Relaxed structures from a DFT study of gaseous PH2(NHMe); name: (methylamino)phosphine

They can include metastable forms and fragments. An ion may have rearranged or come apart. Learned potentials proposed many of the starting structures.

The neutral form of PH2(NHMe) (1 C, 6 H, 1 N and 1 P atoms, singlet), relaxed in ωB97X-D3(BJ):
9
pbc="F F F"
P -0.35 -1.644 0.337
H 0.194 -1.356 1.615
H 0.945 -1.774 -0.255
C 0.181 1.004 -0.183
N -0.794 -0.071 -0.113
H -0.316 1.947 -0.426
H 0.969 0.82 -0.927
H 0.661 1.118 0.792
H -1.49 -0.045 -0.84

The cation of PH2(NHMe) (1 C, 6 H, 1 N and 1 P atoms, charge +1, doublet), relaxed in ωB97X-D3(BJ):
9
pbc="F F F"
P -0.386 -1.399 0.666
H 0.785 -1.29 1.437
H -0.28 -2.579 -0.093
C 0.146 1.186 -0.117
N -0.27 -0.185 -0.435
H -0.726 1.839 -0.057
H 0.807 1.534 -0.913
H 0.683 1.197 0.831
H -0.759 -0.303 -1.318

The neutral form of PH(NHMe) (1 C, 5 H, 1 N and 1 P atoms, doublet), relaxed in ωB97X-D3(BJ):
8
pbc="F F F"
P -0.211 -0.578 -1.72
H 0.938 -0.233 -2.48
C -0.42 0.055 0.939
N 0.325 0.161 -0.3
H -1.447 -0.239 0.71
H 0.004 -0.696 1.615
H -0.453 1.017 1.458
H 1.264 0.513 -0.222

The cation of PH(NHMe) (1 C, 5 H, 1 N and 1 P atoms, charge +1, singlet), relaxed in ωB97X-D3(BJ):
8
pbc="F F F"
P 1.468 -1.261 0.162
H 0.344 -1.906 0.745
C -0.698 0.494 -0.031
N 0.705 0.084 -0.225
H -1.138 0.701 -1.007
H -1.241 -0.306 0.467
H -0.715 1.4 0.577
H 1.274 0.793 -0.688

The anion of PH(NHMe) (1 C, 5 H, 1 N and 1 P atoms, charge -1, singlet), relaxed in ωB97X-D3(BJ):
8
pbc="F F F"
P 0.542 0.274 -1.841
H 1.316 -0.901 -1.49
C -0.579 -0.139 0.642
N 0.134 0.805 -0.192
H -1.508 -0.419 0.138
H -0.022 -1.077 0.825
H -0.831 0.303 1.621
H 0.947 1.153 0.298
